Relaxed structures from a DFT study of the reaction O-H* + (O)2MoCl3* → (O)3MoCl2* + HCl (later ligand exchange; following O-H* + MoCl5 → O-MoCl4* + HCl and then O-H* + O-MoCl4* → (O)2MoCl3* + HCl; the grafted Mo is bonded to two O and one OH of the surface) on hydroxylated α-Al2O3(0001), with 15.3 bridging OH per nm²

They can include metastable forms and reference structures, such as a clean host or a free molecule. Learned potentials proposed many of the starting structures, and made any amorphous part.

A slab (Al49Cl2H18MoO84, net moment 1 μB), relaxed in r2SCAN+rVV10 with the first 35 atoms held:
154
Lattice="12.5758 0 0 -6.2879 10.891 0 0 0 22.5" pbc="T T F"
Al 0.001 0 6
Al 8.085 1.556 6
Al 3.594 3.112 6
Al -0.897 4.668 6
Al 7.187 6.224 6
Al 2.696 7.78 6
Al -1.796 9.335 6
O 11.002 0.59 6.137
O 1.299 1.069 6.137
O 3.871 1.453 6.137
O 6.511 2.146 6.137
O 9.383 2.625 6.137
O -0.621 3.009 6.137
O 2.019 3.702 6.137
O 4.892 4.181 6.137
O 7.464 4.565 6.137
O -2.472 5.258 6.137
O 0.401 5.737 6.137
O 2.972 6.121 6.137
O 5.612 6.814 6.137
O -4.091 7.293 6.137
O -1.519 7.677 6.137
O 1.121 8.369 6.137
O 3.994 8.848 6.137
O 6.565 9.233 6.137
O -3.37 9.925 6.137
O -0.498 10.404 6.137
O 2.074 10.788 6.137
Al 5.39 1.038 7.002
Al 0.899 2.594 7.002
Al 8.984 4.149 7.002
Al 4.492 5.705 7.002
Al 0.001 7.261 7.002
Al -4.49 8.817 7.002
Al 3.594 10.373 7.002
Al 2.695 0.521 7.281
Al 10.781 2.076 7.281
Al 6.289 3.629 7.283
Al 1.797 5.186 7.283
Al -2.692 6.742 7.28
Al 5.389 8.299 7.279
Al 0.898 9.855 7.28
O 4.279 0.069 8.272
O 6.79 0.561 8.276
O 9.596 0.934 8.277
O -0.213 1.622 8.279
O 2.298 2.114 8.282
O 5.108 2.492 8.279
O 7.87 3.179 8.281
O 10.383 3.671 8.277
O 0.617 4.044 8.278
O 3.38 4.734 8.285
O 5.891 5.232 8.287
O 8.701 5.601 8.279
O -1.114 6.289 8.282
O 1.399 6.781 8.277
O 4.212 7.156 8.287
O 6.969 7.842 8.281
O -3.095 8.334 8.276
O -0.286 8.71 8.278
O 2.476 9.402 8.275
O 4.992 9.892 8.276
O -4.781 10.265 8.276
Al 12.572 0.001 9.149
Al 7.195 6.223 9.138
Al 2.687 7.779 9.148
Al -1.797 9.339 9.142
Al 8.084 1.557 9.155
Al 3.596 3.11 9.16
Al -0.893 4.664 9.156
Al 5.392 1.038 9.611
Al 0.899 2.592 9.617
Al 8.99 4.143 9.613
Al 4.488 5.702 9.62
Al -0.008 7.258 9.618
Al -4.487 8.819 9.606
Al 3.585 10.388 9.604
O 3.787 8.748 10.444
O -3.176 9.832 10.426
O 8.36 0.12 10.463
O 11.196 0.477 10.452
O 1.118 0.945 10.466
O 3.875 1.679 10.461
O 6.697 2.031 10.468
O 9.201 2.515 10.466
O -0.619 3.233 10.462
O 2.206 3.587 10.472
O 4.709 4.078 10.477
O 7.458 4.78 10.459
O -2.289 5.147 10.463
O 0.219 5.63 10.465
O 2.975 6.346 10.472
O 5.806 6.717 10.502
O 8.288 7.185 10.478
O -1.534 7.901 10.468
O 1.301 8.252 10.467
O 6.559 9.429 10.466
O -0.675 10.295 10.456
Al 5.332 8.323 11.329
Al 2.716 0.511 11.381
Al 10.793 2.07 11.392
Al 6.283 3.61 11.4
Al 1.798 5.181 11.403
Al -2.686 6.743 11.405
Al 0.901 9.849 11.398
Al 0.008 0.025 11.725
Al 8.072 1.569 11.728
Al 3.562 3.115 11.743
Al -0.92 4.697 11.729
Al 7.188 6.182 11.693
Al 2.664 7.792 11.726
Al -1.801 9.359 11.704
O 6.937 0.442 12.602
O 9.614 1.09 12.566
O -0.418 1.532 12.614
O 2.419 1.97 12.578
O 5.112 2.655 12.574
O 7.665 3.093 12.624
O -2.05 3.556 12.598
O 0.617 4.218 12.574
O 3.167 4.641 12.636
O 6.054 5.118 12.621
O 8.717 5.798 12.573
O -1.34 6.221 12.605
O 1.558 6.665 12.616
O 4.241 7.352 12.564
O -3.001 8.313 12.578
O -0.28 8.869 12.555
O 2.279 9.32 12.618
O 5.163 9.766 12.551
H 3.014 9.956 12.628
O -4.718 10.391 12.575
O -2.206 10.873 12.607
H 4.83 0.6 12.656
H 0.337 2.141 12.673
H 8.426 3.696 12.659
H 3.926 5.245 12.673
H -0.62 6.866 12.692
O 6.849 7.749 12.725
H 7.275 0.169 13.458
H 9.793 1.319 13.478
H 2.642 1.653 13.456
H 5.274 2.862 13.493
H -1.704 3.305 13.458
H 0.777 4.45 13.488
H 6.432 4.84 13.459
H 8.957 6.003 13.484
H 1.913 6.396 13.466
H 4.365 7.645 13.468
Mo -4.552 8.776 13.55
H -0.173 9.053 13.488
H 5.315 9.704 13.504
Cl -3.555 7.603 15.342
Cl 6.773 9.868 15.268

A slab (Al49Cl2H18MoO84, net moment 1 μB), relaxed in r2SCAN+rVV10 with the first 35 atoms held:
154
Lattice="12.5758 0 0 -6.2879 10.891 0 0 0 22.5" pbc="T T F"
Al 0.001 0 6
Al 8.085 1.556 6
Al 3.594 3.112 6
Al -0.897 4.668 6
Al 7.187 6.224 6
Al 2.696 7.78 6
Al -1.796 9.335 6
O 11.002 0.59 6.137
O 1.299 1.069 6.137
O 3.871 1.453 6.137
O 6.511 2.146 6.137
O 9.383 2.625 6.137
O -0.621 3.009 6.137
O 2.019 3.702 6.137
O 4.892 4.181 6.137
O 7.464 4.565 6.137
O -2.472 5.258 6.137
O 0.401 5.737 6.137
O 2.972 6.121 6.137
O 5.612 6.814 6.137
O -4.091 7.293 6.137
O -1.519 7.677 6.137
O 1.121 8.369 6.137
O 3.994 8.848 6.137
O 6.565 9.233 6.137
O -3.37 9.925 6.137
O -0.498 10.404 6.137
O 2.074 10.788 6.137
Al 5.39 1.038 7.002
Al 0.899 2.594 7.002
Al 8.984 4.149 7.002
Al 4.492 5.705 7.002
Al 0.001 7.261 7.002
Al -4.49 8.817 7.002
Al 3.594 10.373 7.002
Al 2.695 0.52 7.279
Al 10.779 2.075 7.281
Al 6.29 3.631 7.281
Al 1.798 5.188 7.284
Al -2.694 6.742 7.28
Al 5.389 8.297 7.28
Al 0.9 9.853 7.28
O 4.277 0.067 8.277
O 6.79 0.559 8.276
O 9.597 0.932 8.277
O -0.213 1.623 8.286
O 2.296 2.113 8.286
O 5.109 2.491 8.275
O 7.87 3.175 8.279
O 10.383 3.67 8.28
O 0.613 4.044 8.281
O 3.378 4.733 8.282
O 5.892 5.228 8.282
O 8.699 5.597 8.274
O -1.116 6.291 8.282
O 1.4 6.782 8.278
O 4.21 7.154 8.282
O 6.967 7.847 8.279
O -3.095 8.341 8.275
O -0.283 8.712 8.276
O 2.479 9.399 8.28
O 4.992 9.891 8.277
O -4.781 10.27 8.276
Al 7.191 6.223 9.149
Al -1.795 9.336 9.143
Al 6.284 10.886 9.143
Al 8.088 1.555 9.151
Al 3.599 3.117 9.153
Al -0.899 4.67 9.152
Al 2.696 7.774 9.158
Al 5.4 1.036 9.603
Al 0.894 2.6 9.617
Al 8.981 4.15 9.611
Al 4.494 5.707 9.621
Al -0.003 7.264 9.616
Al -4.498 8.812 9.607
Al 3.586 10.367 9.612
O 11.185 0.49 10.447
O 3.883 1.691 10.445
O 8.294 7.17 10.439
O -3.201 9.844 10.444
O 8.357 0.112 10.463
O 1.114 0.949 10.488
O 6.695 2.026 10.466
O 9.192 2.519 10.47
O -0.628 3.239 10.473
O 2.202 3.588 10.474
O 4.707 4.077 10.474
O 7.46 4.77 10.465
O -2.296 5.15 10.472
O 0.219 5.631 10.46
O 2.976 6.341 10.472
O 5.807 6.703 10.483
O -1.533 7.913 10.456
O 1.305 8.25 10.47
O 3.809 8.734 10.46
O 6.565 9.455 10.475
O -0.68 10.295 10.458
Al 2.735 0.553 11.327
Al 10.771 2.085 11.382
Al 6.288 3.616 11.399
Al 1.799 5.188 11.403
Al -2.706 6.77 11.4
Al 5.386 8.292 11.396
Al 0.9 9.832 11.405
Al 12.522 0.031 11.706
Al 8.049 1.536 11.721
Al 3.567 3.134 11.738
Al -0.913 4.721 11.718
Al 7.191 6.205 11.714
Al 2.689 7.792 11.737
Al -1.799 9.359 11.709
O -3.041 8.298 12.51
O 6.921 0.42 12.603
O 9.609 1.113 12.555
O -0.435 1.551 12.612
O 2.42 1.968 12.564
O 5.107 2.646 12.57
O 7.649 3.05 12.638
H 8.472 3.553 12.644
O 10.487 3.611 12.622
O 0.606 4.22 12.578
O 3.163 4.644 12.639
O 6.059 5.1 12.611
O 8.713 5.907 12.634
O -1.338 6.241 12.589
O 1.556 6.667 12.61
O 4.239 7.333 12.585
O 6.857 7.762 12.612
O -0.292 8.865 12.565
O 2.277 9.316 12.622
O 5.129 9.781 12.554
H 3.03 9.93 12.635
O -2.243 10.876 12.582
H 4.786 0.608 12.668
H 0.324 2.157 12.655
H 3.912 5.262 12.68
H -0.622 6.888 12.685
O -4.79 10.411 12.706
H 9.16 5.155 13.025
H 2.679 1.652 13.433
H 7.254 0.15 13.462
H 9.797 1.266 13.481
H 5.27 2.87 13.486
H -1.715 3.325 13.461
H 0.766 4.475 13.487
H 6.409 4.868 13.474
H 1.901 6.415 13.469
H 4.436 7.569 13.496
Mo -4.506 8.867 13.548
H -0.206 9.044 13.502
H 5.3 9.609 13.495
Cl 6.328 8.925 15.248
Cl -3.066 8.774 15.379

A slab (Al49Cl2H18MoO84, net moment 1 μB), relaxed in r2SCAN+rVV10 with the first 35 atoms held:
154
Lattice="12.5758 0 0 -6.2879 10.891 0 0 0 22.5" pbc="T T F"
Al 0.001 0 6
Al 8.085 1.556 6
Al 3.594 3.112 6
Al -0.897 4.668 6
Al 7.187 6.224 6
Al 2.696 7.78 6
Al -1.796 9.335 6
O 11.002 0.59 6.137
O 1.299 1.069 6.137
O 3.871 1.453 6.137
O 6.511 2.146 6.137
O 9.383 2.625 6.137
O -0.621 3.009 6.137
O 2.019 3.702 6.137
O 4.892 4.181 6.137
O 7.464 4.565 6.137
O -2.472 5.258 6.137
O 0.401 5.737 6.137
O 2.972 6.121 6.137
O 5.612 6.814 6.137
O -4.091 7.293 6.137
O -1.519 7.677 6.137
O 1.121 8.369 6.137
O 3.994 8.848 6.137
O 6.565 9.233 6.137
O -3.37 9.925 6.137
O -0.498 10.404 6.137
O 2.074 10.788 6.137
Al 5.39 1.038 7.002
Al 0.899 2.594 7.002
Al 8.984 4.149 7.002
Al 4.492 5.705 7.002
Al 0.001 7.261 7.002
Al -4.49 8.817 7.002
Al 3.594 10.373 7.002
Al 2.695 0.522 7.281
Al 10.78 2.075 7.279
Al 6.288 3.631 7.283
Al 1.799 5.186 7.283
Al -2.694 6.741 7.279
Al 5.389 8.298 7.28
Al 0.9 9.855 7.282
O 4.274 0.068 8.28
O 6.788 0.56 8.277
O 9.594 0.933 8.274
O -0.214 1.623 8.275
O 2.3 2.116 8.28
O 5.106 2.49 8.281
O 7.868 3.178 8.281
O 10.382 3.667 8.271
O 0.618 4.045 8.277
O 3.379 4.734 8.284
O 5.89 5.23 8.283
O 8.7 5.602 8.279
O -1.115 6.292 8.287
O 1.4 6.783 8.279
O 4.212 7.156 8.283
O 6.973 7.842 8.279
O -3.091 8.339 8.278
O -0.287 8.708 8.285
O 2.476 9.4 8.279
O 4.988 9.895 8.269
O -4.774 10.267 8.277
Al 12.57 0.001 9.141
Al -0.893 4.657 9.148
Al 7.189 6.221 9.149
Al -1.799 9.339 9.138
Al 8.086 1.553 9.154
Al 3.596 3.115 9.164
Al 2.697 7.778 9.154
Al 5.391 1.047 9.614
Al 0.902 2.593 9.616
Al 8.973 4.137 9.606
Al 4.493 5.706 9.621
Al 0.002 7.259 9.617
Al -4.5 8.826 9.606
Al 3.591 10.378 9.608
O 11.187 0.487 10.449
O -2.281 5.126 10.441
O 6.538 9.449 10.434
O 8.364 0.122 10.463
O 1.116 0.953 10.458
O 3.87 1.676 10.468
O 6.696 2.037 10.469
O 9.199 2.518 10.463
O -0.615 3.233 10.462
O 2.206 3.588 10.474
O 4.708 4.079 10.479
O 7.459 4.795 10.46
O 0.219 5.631 10.466
O 2.975 6.345 10.469
O 5.81 6.718 10.484
O 8.308 7.204 10.472
O -1.542 7.904 10.488
O 1.305 8.256 10.47
O 3.802 8.743 10.459
O -3.18 9.812 10.469
O -0.67 10.296 10.454
Al -2.684 6.683 11.33
Al 2.694 0.519 11.392
Al 10.789 2.075 11.391
Al 6.289 3.633 11.409
Al 1.806 5.186 11.401
Al 5.38 8.319 11.377
Al 0.92 9.854 11.396
Al -0.013 0.022 11.703
Al 8.066 1.58 11.726
Al 3.564 3.114 11.749
Al -0.906 4.692 11.726
Al 7.165 6.242 11.725
Al 2.681 7.797 11.73
Al -1.764 9.386 11.694
O 8.727 5.82 12.523
O -4.78 10.365 12.536
O 6.937 0.444 12.598
O 9.607 1.108 12.57
O -0.418 1.531 12.61
O 2.414 1.971 12.586
O 5.114 2.657 12.579
O 7.666 3.102 12.623
O -2.045 3.567 12.597
O 0.622 4.226 12.577
O 3.169 4.644 12.637
O 6.051 5.128 12.623
O -1.351 6.238 12.578
O 1.558 6.672 12.611
H -0.621 6.873 12.647
O 4.239 7.339 12.563
O 6.813 7.834 12.629
O -0.271 8.873 12.559
O 2.282 9.324 12.623
O 5.117 9.803 12.561
H 3.025 9.95 12.63
O -2.217 10.873 12.606
H 4.796 0.626 12.675
H 0.343 2.132 12.664
H 8.422 3.71 12.655
H 3.932 5.244 12.665
O -2.952 8.346 12.741
H 7.282 0.179 13.454
H 9.767 1.364 13.479
H 2.605 1.648 13.47
H 5.274 2.881 13.496
H -1.702 3.315 13.457
H 0.793 4.442 13.493
H 6.407 4.907 13.489
H 8.893 5.969 13.462
H 1.907 6.402 13.463
H 4.42 7.513 13.486
H -0.146 9.073 13.486
H 5.242 9.702 13.506
Mo -4.444 8.803 13.566
Cl 8.03 7.053 15.236
Cl -4.718 10.222 15.407

A slab (Al49Cl2H18MoO84, net moment 1 μB), relaxed in r2SCAN+rVV10 with the first 35 atoms held:
154
Lattice="12.5758 0 0 -6.2879 10.891 0 0 0 22.5" pbc="T T F"
Al 0.001 0 6
Al 8.085 1.556 6
Al 3.594 3.112 6
Al -0.897 4.668 6
Al 7.187 6.224 6
Al 2.696 7.78 6
Al -1.796 9.335 6
O 11.002 0.59 6.137
O 1.299 1.069 6.137
O 3.871 1.453 6.137
O 6.511 2.146 6.137
O 9.383 2.625 6.137
O -0.621 3.009 6.137
O 2.019 3.702 6.137
O 4.892 4.181 6.137
O 7.464 4.565 6.137
O -2.472 5.258 6.137
O 0.401 5.737 6.137
O 2.972 6.121 6.137
O 5.612 6.814 6.137
O -4.091 7.293 6.137
O -1.519 7.677 6.137
O 1.121 8.369 6.137
O 3.994 8.848 6.137
O 6.565 9.233 6.137
O -3.37 9.925 6.137
O -0.498 10.404 6.137
O 2.074 10.788 6.137
Al 5.39 1.038 7.002
Al 0.899 2.594 7.002
Al 8.984 4.149 7.002
Al 4.492 5.705 7.002
Al 0.001 7.261 7.002
Al -4.49 8.817 7.002
Al 3.594 10.373 7.002
Al 2.696 0.521 7.279
Al 10.779 2.076 7.281
Al 6.29 3.631 7.281
Al 1.797 5.188 7.284
Al -2.693 6.741 7.28
Al 5.388 8.297 7.28
Al 0.9 9.853 7.281
O 4.275 0.067 8.278
O 6.789 0.559 8.278
O 9.597 0.931 8.277
O -0.21 1.622 8.282
O 2.298 2.113 8.285
O 5.109 2.492 8.275
O 7.869 3.176 8.28
O 10.384 3.668 8.275
O 0.616 4.044 8.279
O 3.378 4.735 8.282
O 5.89 5.23 8.283
O 8.699 5.597 8.272
O -1.115 6.29 8.281
O 1.399 6.783 8.279
O 4.209 7.155 8.284
O 6.966 7.846 8.28
O -3.095 8.341 8.277
O -0.285 8.712 8.278
O 2.478 9.4 8.28
O 4.992 9.89 8.277
O -4.78 10.268 8.277
Al 7.191 6.219 9.146
Al -1.794 9.337 9.144
Al 6.283 10.888 9.138
Al 8.089 1.555 9.156
Al 3.601 3.119 9.153
Al -0.897 4.666 9.154
Al 2.692 7.777 9.158
Al 5.403 1.037 9.606
Al 0.897 2.599 9.616
Al 8.981 4.145 9.611
Al 4.49 5.711 9.622
Al -0.004 7.261 9.617
Al -4.498 8.81 9.605
Al 3.583 10.373 9.612
O 11.189 0.488 10.444
O 3.886 1.691 10.446
O 8.288 7.167 10.438
O 8.356 0.118 10.465
O 1.12 0.944 10.482
O 6.697 2.032 10.467
O 9.197 2.517 10.465
O -0.619 3.233 10.464
O 2.205 3.589 10.473
O 4.707 4.081 10.473
O 7.457 4.781 10.461
O -2.288 5.142 10.455
O 0.215 5.633 10.466
O 2.973 6.345 10.474
O 5.802 6.713 10.491
O -1.539 7.904 10.46
O 1.3 8.255 10.472
O 3.801 8.739 10.459
O 6.568 9.447 10.48
O -3.204 9.836 10.451
O -0.689 10.293 10.462
Al 2.741 0.555 11.325
Al 10.78 2.084 11.39
Al 6.288 3.621 11.399
Al 1.795 5.19 11.405
Al -2.71 6.737 11.374
Al 5.369 8.299 11.39
Al 0.894 9.846 11.405
Al 12.526 0.028 11.696
Al 8.063 1.567 11.73
Al 3.569 3.139 11.738
Al -0.922 4.706 11.728
Al 7.18 6.217 11.714
Al 2.677 7.799 11.738
Al -1.815 9.335 11.714
O -3.066 8.257 12.518
O 5.137 9.776 12.546
O 6.924 0.441 12.604
O 9.611 1.098 12.562
O -0.417 1.53 12.614
O 2.426 1.97 12.562
O 5.106 2.649 12.569
O 7.659 3.088 12.626
O -2.044 3.56 12.603
O 0.613 4.224 12.576
O 3.163 4.649 12.639
O 6.044 5.111 12.609
O 8.718 5.758 12.557
O -1.36 6.231 12.6
O 1.551 6.672 12.613
O 4.232 7.342 12.586
O -0.299 8.869 12.568
O 2.268 9.324 12.623
H 3.01 9.951 12.638
O -2.249 10.857 12.593
H 4.793 0.575 12.678
H 0.338 2.141 12.655
H 8.411 3.703 12.656
H 3.915 5.264 12.679
H -0.641 6.878 12.687
O 6.86 7.747 12.664
O -4.778 10.426 12.701
H 2.686 1.656 13.432
H 7.262 0.165 13.459
H 9.787 1.31 13.478
H 5.276 2.865 13.486
H -1.684 3.294 13.453
H 0.777 4.464 13.488
H 6.4 4.851 13.462
H 9.016 5.934 13.452
H 1.901 6.415 13.469
H 4.418 7.589 13.496
H -0.202 9.043 13.505
H 5.287 9.629 13.494
Mo -4.522 8.891 13.552
Cl 6.323 9.06 15.254
Cl -3.111 8.576 15.387

A slab (Al49Cl2H18MoO84, net moment 1 μB), relaxed in r2SCAN+rVV10 with the first 35 atoms held:
154
Lattice="12.5758 0 0 -6.2879 10.891 0 0 0 22.5" pbc="T T F"
Al 0.001 0 6
Al 8.085 1.556 6
Al 3.594 3.112 6
Al -0.897 4.668 6
Al 7.187 6.224 6
Al 2.696 7.78 6
Al -1.796 9.335 6
O 11.002 0.59 6.137
O 1.299 1.069 6.137
O 3.871 1.453 6.137
O 6.511 2.146 6.137
O 9.383 2.625 6.137
O -0.621 3.009 6.137
O 2.019 3.702 6.137
O 4.892 4.181 6.137
O 7.464 4.565 6.137
O -2.472 5.258 6.137
O 0.401 5.737 6.137
O 2.972 6.121 6.137
O 5.612 6.814 6.137
O -4.091 7.293 6.137
O -1.519 7.677 6.137
O 1.121 8.369 6.137
O 3.994 8.848 6.137
O 6.565 9.233 6.137
O -3.37 9.925 6.137
O -0.498 10.404 6.137
O 2.074 10.788 6.137
Al 5.39 1.038 7.002
Al 0.899 2.594 7.002
Al 8.984 4.149 7.002
Al 4.492 5.705 7.002
Al 0.001 7.261 7.002
Al -4.49 8.817 7.002
Al 3.594 10.373 7.002
Al 2.696 0.521 7.279
Al 10.779 2.076 7.281
Al 6.29 3.631 7.281
Al 1.797 5.188 7.284
Al -2.693 6.741 7.28
Al 5.388 8.297 7.28
Al 0.9 9.853 7.281
O 4.275 0.067 8.278
O 6.789 0.559 8.278
O 9.597 0.931 8.277
O -0.21 1.621 8.282
O 2.298 2.113 8.285
O 5.109 2.492 8.275
O 7.869 3.176 8.28
O 10.384 3.668 8.275
O 0.616 4.044 8.279
O 3.378 4.735 8.282
O 5.89 5.23 8.283
O 8.699 5.597 8.272
O -1.115 6.29 8.281
O 1.399 6.783 8.279
O 4.209 7.155 8.284
O 6.966 7.846 8.28
O -3.095 8.341 8.277
O -0.285 8.712 8.278
O 2.478 9.4 8.28
O 4.992 9.89 8.277
O -4.78 10.268 8.277
Al 7.191 6.219 9.146
Al -1.794 9.337 9.145
Al 6.283 10.888 9.138
Al 8.089 1.555 9.156
Al 3.601 3.119 9.153
Al -0.897 4.666 9.154
Al 2.692 7.777 9.158
Al 5.404 1.037 9.606
Al 0.897 2.599 9.616
Al 8.981 4.145 9.611
Al 4.49 5.711 9.622
Al -0.004 7.261 9.617
Al -4.499 8.81 9.605
Al 3.583 10.372 9.612
O 11.188 0.488 10.444
O 3.887 1.691 10.446
O 8.288 7.167 10.438
O 8.356 0.118 10.465
O 1.12 0.944 10.482
O 6.697 2.032 10.467
O 9.197 2.517 10.465
O -0.619 3.233 10.464
O 2.205 3.589 10.473
O 4.706 4.081 10.473
O 7.457 4.781 10.461
O -2.288 5.142 10.455
O 0.215 5.633 10.466
O 2.973 6.345 10.474
O 5.802 6.713 10.491
O -1.539 7.904 10.461
O 1.3 8.255 10.472
O 3.801 8.739 10.459
O 6.568 9.447 10.481
O -3.204 9.836 10.451
O -0.689 10.293 10.462
Al 2.742 0.556 11.323
Al 10.78 2.084 11.39
Al 6.288 3.62 11.399
Al 1.795 5.19 11.405
Al -2.71 6.737 11.374
Al 5.37 8.298 11.392
Al 0.893 9.846 11.406
Al 12.525 0.028 11.696
Al 8.062 1.567 11.729
Al 3.569 3.139 11.738
Al -0.922 4.706 11.728
Al 7.18 6.216 11.714
Al 2.677 7.8 11.738
Al -1.816 9.335 11.714
O -3.067 8.256 12.518
O 5.138 9.776 12.547
O 6.923 0.441 12.603
O 9.61 1.098 12.563
O -0.417 1.53 12.614
O 2.426 1.969 12.562
O 5.106 2.649 12.569
O 7.658 3.088 12.626
O -2.044 3.56 12.604
O 0.613 4.224 12.576
O 3.163 4.65 12.639
O 6.043 5.111 12.609
O 8.718 5.758 12.557
O -1.36 6.231 12.6
O 1.55 6.673 12.613
O 4.231 7.342 12.586
O -0.299 8.869 12.568
O 2.267 9.324 12.624
H 3.009 9.951 12.64
O -2.25 10.857 12.592
H 4.792 0.575 12.678
H 0.338 2.141 12.655
H 8.41 3.703 12.656
H 3.915 5.264 12.679
H -0.641 6.877 12.687
O 6.86 7.746 12.662
O -4.78 10.426 12.704
H 2.685 1.654 13.431
H 7.261 0.165 13.459
H 9.783 1.316 13.478
H 5.277 2.863 13.486
H -1.682 3.294 13.452
H 0.777 4.464 13.488
H 6.397 4.852 13.463
H 9.017 5.932 13.452
H 1.9 6.415 13.469
H 4.419 7.588 13.496
H -0.202 9.042 13.505
H 5.287 9.628 13.494
Mo -4.523 8.89 13.553
Cl 6.323 9.043 15.255
Cl -3.104 8.588 15.385
